Relaxed crystal structures

Tb2MnIr3 (P63/mmc), relaxed in r2SCAN:
{"group": "P6_3/mmc", "cell": {"a": 5.479, "c": 8.206}, "sites": [["Tb", "4f", "1/3", "2/3", 0.0644], ["Mn", "2a", 0, 0, 0], ["Ir", "6h", 0.8311, 0.6622, 0.25]]}
